Relaxed structures from a DFT study of these cases:
- the reaction C3H7Cl2OSi* + H* → C3H8Cl2OSi at a full inhibitor layer of trichloro(propyl)silane (bound by Si(nPr)Cl3 + H* → SiC3H7Cl2* + HCl; 2.5 per nm²) on amorphous HfO2 with 6.7 OH per nm²
- the reaction C3H7Cl2Si* + H* → C3H8 + Cl2Si* at a full inhibitor layer of trichloro(propyl)silane (bound by Si(nPr)Cl3 + H* → SiC3H7Cl2* + HCl; 2.5 per nm²) on amorphous HfO2 with 6.7 OH per nm²

They can include metastable forms and reference structures, such as a clean host or a free molecule. Learned potentials proposed many of the starting structures, and made any amorphous part.

A slab (6 C, 4 Cl, 24 H, 28 Hf, 62 O and 2 Si atoms), relaxed in r2SCAN+rVV10 with the first 49 atoms held:
126
Lattice="11.0452 0 0 -0.3012 10.8186 0 0 0 32.5" pbc="T T F"
H 3.936 6.808 6
O 4.147 7.473 6.655
H 0.503 1.544 7.021
H 2.618 3.776 7.005
O 1.034 0.885 7.479
O 1.971 3.436 7.627
H 6.892 8.544 7.691
O 1.544 9.102 7.869
O 9.528 8.735 8.066
Hf 3.057 7.979 8.209
H 4.377 10.627 8.22
O 2.018 6.307 8.3
O 4.565 9.685 8.312
O 6.901 8.257 8.61
Hf -0.088 9.996 8.559
O 10.165 4.413 8.75
Hf 2.333 1.742 8.914
O 4.261 1.958 8.916
Hf 1.026 4.792 8.981
H 6.879 6.044 8.958
O 9.872 0.572 9.287
O 6.962 5.309 9.578
O 7.571 2.533 9.751
Hf 8.725 8.243 9.782
O 1.72 0.124 9.932
Hf 5.617 9.168 10.042
O 1.548 3.061 10.13
Hf 8.717 4.309 10.109
O 3.958 7.954 10.117
Hf 5.618 2.347 10.356
O 9.403 6.454 10.389
O 10.53 9.066 10.431
O 5.564 0.263 10.567
Hf 8.797 1.012 10.78
O 7.66 9.826 10.836
O 0.983 5.385 10.872
O 5.046 4.194 10.951
O 6.887 7.56 10.973
O 9.74 2.813 11.216
Hf 6.206 5.764 11.69
O 1.466 8.172 11.661
Hf 0.733 10.249 11.7
Hf -0.152 6.857 11.828
Hf 0.517 3.438 11.92
O 7.726 4.499 11.956
O 4.279 2.079 12.061
O 6.846 1.814 12.203
Hf 3.387 7.977 12.179
O 5.192 9.052 12.168
O 9.929 0.142 12.275
O 0.96 1.447 12.329
O 4.179 6.117 12.314
Hf 5.146 0.309 12.644
O 10.298 5.038 12.591
O 2.801 10.175 12.571
Hf 7.382 8.708 12.742
Hf 4.026 4.019 12.796
O 9.406 8.086 12.78
O 2.094 3.75 13.138
O 6.741 6.893 13.466
O 6.663 10.454 13.527
Hf 7.495 3.134 13.605
O 5.788 4.246 13.646
O 0.465 9.893 13.726
O 0.391 6.887 13.905
Hf 10.761 1.038 13.976
O 10.956 3.136 14.166
O 3.077 8.126 14.247
O 8.845 1.708 14.271
O 4.397 0.226 14.556
Hf 10.251 5.166 14.572
Hf 10.183 8.571 14.731
Hf 2.262 10.07 14.747
O 8.296 4.718 14.779
O 3.254 5.158 14.764
O 7.98 8.763 14.812
H 5.883 4.877 14.955
O 1.56 1.182 15.081
O 6.559 1.892 15.113
Hf 1.805 3.233 15.114
Hf 7.921 0.118 15.165
O 3.856 2.851 15.24
Hf 7.458 6.717 15.365
Hf 2.037 6.803 15.419
O 9.641 10.505 15.381
O 9.493 6.835 15.64
O 0.837 5.059 15.725
O 1.051 8.602 15.845
O 5.907 5.362 15.873
Hf 4.955 1.372 16.117
Hf 4.098 4.701 16.517
O 6.243 10.75 16.731
O 3.182 10.658 16.842
O 6.711 7.732 16.909
O 3.184 6.355 17.015
H 6.153 9.846 17.088
O 2.284 3.61 17.249
Cl 10.432 2.897 17.365
H 5.969 7.43 17.437
H 0.251 10.746 17.378
O 5.045 3.003 17.54
H 10.605 5.847 18.036
H 9.793 8.837 17.999
H 1.244 6.333 18.137
Si 1.011 3.938 18.214
H 9.019 10.395 18.321
H 1.213 8.569 18.352
Si 2.989 10.146 18.366
C 0.145 10.446 18.424
H 4.901 2.794 18.469
C 0.489 5.687 18.593
C 9.85 9.746 18.607
C 1.313 9.547 18.835
Cl 4.363 8.682 18.852
H 0.467 0.545 19.014
Cl 3.914 0.876 19.609
H 9.695 9.452 19.648
H 1.312 9.366 19.916
Cl 1.299 2.961 20.003
C 0.326 6.092 20.064
H 10.781 7.013 20.09
H 2.239 7.093 20.221
H 10.794 5.342 20.611
H 2.265 5.429 20.793
C 1.661 6.337 20.755
H 1.518 6.68 21.782

A molecule (3 C, 2 Cl, 8 H, 1 O and 1 Si atoms), relaxed in r2SCAN+rVV10:
15
pbc="F F F"
H -2.027 -1.687 -2.32
O -1.647 -1.04 -1.723
Si -1.091 -1.531 -0.278
C 1.351 1.794 0.564
C 0.783 0.595 -0.186
C -0.358 -0.079 0.584
H 1.745 1.494 1.537
H 0.579 2.547 0.736
H 2.16 2.265 0.004
H 0.422 0.91 -1.168
H 1.578 -0.133 -0.37
H -1.171 0.635 0.764
H -0.015 -0.405 1.572
Cl 0.306 -3.015 -0.542
Cl -2.615 -2.35 0.826

A slab (6 C, 6 Cl, 24 H, 28 Hf, 63 O and 3 Si atoms), relaxed in r2SCAN+rVV10 with the first 49 atoms held:
130
Lattice="11.0452 0 0 -0.3012 10.8186 0 0 0 32.5" pbc="T T F"
H 3.936 6.808 6
O 4.147 7.473 6.655
H 0.503 1.544 7.021
H 2.618 3.776 7.005
O 1.034 0.885 7.479
O 1.971 3.436 7.627
H 6.892 8.544 7.691
O 1.544 9.102 7.869
O 9.528 8.735 8.066
Hf 3.057 7.979 8.209
H 4.377 10.627 8.22
O 2.018 6.307 8.3
O 4.565 9.685 8.312
O 6.901 8.257 8.61
Hf -0.088 9.996 8.559
O 10.165 4.413 8.75
Hf 2.333 1.742 8.914
O 4.261 1.958 8.916
Hf 1.026 4.792 8.981
H 6.879 6.044 8.958
O 9.872 0.572 9.287
O 6.962 5.309 9.578
O 7.571 2.533 9.751
Hf 8.725 8.243 9.782
O 1.72 0.124 9.932
Hf 5.617 9.168 10.042
O 1.548 3.061 10.13
Hf 8.717 4.309 10.109
O 3.958 7.954 10.117
Hf 5.618 2.347 10.356
O 9.403 6.454 10.389
O 10.53 9.066 10.431
O 5.564 0.263 10.567
Hf 8.797 1.012 10.78
O 7.66 9.826 10.836
O 0.983 5.385 10.872
O 5.046 4.194 10.951
O 6.887 7.56 10.973
O 9.74 2.813 11.216
Hf 6.206 5.764 11.69
O 1.466 8.172 11.661
Hf 0.733 10.249 11.7
Hf -0.152 6.857 11.828
Hf 0.517 3.438 11.92
O 7.726 4.499 11.956
O 4.279 2.079 12.061
O 6.846 1.814 12.203
Hf 3.387 7.977 12.179
O 5.192 9.052 12.168
O 9.969 0.185 12.261
O 1.006 1.49 12.357
O 4.191 6.135 12.365
O 10.278 5.048 12.581
O 2.779 10.197 12.569
Hf 5.154 0.309 12.665
Hf 7.385 8.702 12.747
Hf 4.031 3.94 12.843
O 9.396 8.123 12.83
O 2.056 4.046 13.155
O 6.817 6.859 13.447
O 6.722 10.462 13.494
Hf 7.473 3.15 13.576
O 5.802 4.329 13.633
O 0.448 9.909 13.728
O 0.396 6.891 13.9
Hf 10.787 1.068 13.995
O -0.041 3.159 14.17
O 3.032 8.113 14.237
O 8.864 1.761 14.302
O 4.462 0.052 14.563
Hf 10.269 5.158 14.558
O 3.787 2.718 14.731
Hf 2.263 10.115 14.739
O 8.292 4.75 14.775
Hf 10.177 8.605 14.769
H 5.693 5.076 14.932
O 7.851 8.712 14.94
O 6.515 1.892 14.95
O 1.553 1.196 15.103
Hf 1.877 3.332 15.115
Hf 7.881 0.184 15.16
O 3.262 5.162 15.165
Hf 7.51 6.627 15.303
Hf 1.961 6.808 15.363
O 9.583 10.508 15.366
O 9.518 6.834 15.62
O 0.809 5.081 15.732
O 5.808 5.576 15.826
O 1.012 8.631 15.85
Hf 4.876 1.559 15.995
O 3.441 0.05 16.845
O 6.562 0.193 16.781
Hf 4.213 4.853 16.96
O 4.955 3.071 17.24
O 2.957 6.654 17.188
O 2.318 3.686 17.317
Cl 10.537 2.778 17.365
O 7.028 7.362 17.418
H 6.446 8.137 17.44
H 0.223 10.724 17.483
H 6.145 10.456 17.558
H 3.041 7.216 17.962
H 10.038 8.586 17.96
Cl 8.035 4.799 18.233
Si 1.051 3.803 18.32
H 1.416 8.615 18.304
H 9.06 10.009 18.369
Si 3.022 10.376 18.364
O 5.171 5.751 18.544
C 0.157 10.335 18.503
Si 6.663 6.236 18.637
C 9.966 9.453 18.626
Cl 0.405 5.723 18.713
Cl 4.532 8.937 18.733
C 1.437 9.565 18.852
H 0.351 0.384 19.16
Cl 3.937 1.047 19.633
H 9.847 9.069 19.642
H 1.536 1.992 19.841
H 1.477 9.317 19.919
C 1.236 3.031 19.985
H 10.176 2.665 20.313
Cl 7.111 7.127 20.403
H 2.081 3.515 20.492
C -0.021 3.091 20.859
H 10.763 4.133 21.061
H 0.395 1.284 21.985
C 0.169 2.338 22.17
H 0.999 2.756 22.745
H 10.318 2.386 22.789
